Relaxed structures: Pm-3m BaZrO3(100) on Fm-3m PbSe(100)

1 cell of BaZrO3(100) on 1 of PbSe(100), with [001] along [011]; the film is strained by +3.6% and +3.6% in the plane and −1.4% along its normal. The learned potential PET-MAD placed the film on the substrate, for up to three pairs of terminations. DFT then relaxed up to 6 Å on each side of the interface, with the rest of the substrate held and the rest of the film rigid, and the same atoms of each slab alone.

The strained slab of Pm-3m BaZrO3(100) alone (5 Ba, 15 O and 5 Zr atoms), relaxed in r2SCAN+rVV10:
25
Lattice="4.3452 0 0 0 4.3452 0 0 0 32" pbc="T T F"
O 2.179 0.003 6.771
O 0.038 2.208 6.771
Zr 2.121 2.266 6.783
Ba 4.312 0.075 8.616
O 2.187 2.2 8.721
O 2.169 0.04 10.809
O 0.002 2.218 10.809
Zr 2.152 2.236 10.815
Ba 4.34 0.048 12.852
O 2.168 2.22 12.852
O 2.168 0.048 14.919
Zr 2.168 2.22 14.919
O 4.34 2.22 14.919
Ba 4.34 0.048 16.986
O 2.168 2.22 16.986
O 2.168 0.048 19.054
Zr 2.168 2.22 19.054
O 4.34 2.22 19.054
Ba 0 0.05 21.067
O 2.16 2.215 21.104
O 2.172 0.045 23.206
Zr 2.179 2.225 23.24
O 4.339 2.217 23.205
Ba 0.021 0.059 25.021
O 2.138 2.205 25.237

The interface (5 Ba, 15 O, 8 Pb, 8 Se and 5 Zr atoms), relaxed in r2SCAN+rVV10:
41
Lattice="4.3452 0 0 0 4.3452 0 0 0 56" pbc="T T F"
Se 4.343 4.338 6.64
Pb 2.167 2.171 6.66
Pb 4.342 0 9.538
Se 2.168 2.169 9.545
Se 0 0 12.747
Pb 2.173 2.173 12.747
Pb 0 0 15.819
Se 2.173 2.173 15.819
Se 0 0 18.892
Pb 2.173 2.173 18.892
Pb 0 0 21.964
Se 2.173 2.173 21.964
Pb 2.169 2.171 24.998
Se 4.343 4.344 25.093
Se 2.169 2.168 28.009
Pb 4.337 0.004 28.231
O 4.336 0.003 30.883
Ba 2.156 2.187 31.141
Zr 4.33 0.012 32.92
O 2.16 0.009 32.969
O 4.33 2.18 32.968
O 4.332 0.008 35.021
Ba 2.162 2.18 35.062
O 2.16 0.008 37.078
Zr 4.333 0.008 37.078
O 4.333 2.181 37.078
O 4.333 0.008 39.145
Ba 2.16 2.181 39.145
O 2.16 0.008 41.212
Zr 4.333 0.008 41.212
O 4.333 2.181 41.212
O 4.333 0.008 43.279
Ba 2.16 2.181 43.279
Zr 4.312 0.025 45.316
O 4.338 2.169 45.324
O 2.173 4.345 45.325
O 0.018 4.325 47.412
Ba 2.116 2.212 47.52
Zr 4.265 0.066 49.352
O 0.001 2.127 49.367
O 2.212 4.337 49.365

The strained slab of Pm-3m BaZrO3(100) alone (5 Ba, 15 O and 5 Zr atoms), relaxed in r2SCAN+rVV10:
25
Lattice="4.3452 0 0 0 4.3452 0 0 0 32" pbc="T T F"
O 4.336 4.171 6.781
Ba 2.143 2.389 6.967
O 2.155 0.038 8.801
Zr 4.322 0.093 8.771
O 4.324 2.172 8.817
Ba 2.151 2.228 10.926
O 4.335 4.299 10.881
O 2.159 0.008 12.935
Zr 4.331 0.008 12.935
O 4.331 2.18 12.935
O 4.331 0.008 15.002
Ba 2.159 2.18 15.002
O 2.159 0.008 17.069
Zr 4.331 0.008 17.069
O 4.331 2.18 17.069
O 4.331 0.008 19.137
Ba 2.159 2.18 19.137
Zr 4.311 0.025 21.173
O 4.337 2.169 21.181
O 2.171 4.344 21.182
O 0.016 4.325 23.269
Ba 2.114 2.212 23.377
Zr 4.263 0.065 25.21
O 4.344 2.126 25.224
O 2.21 4.337 25.223
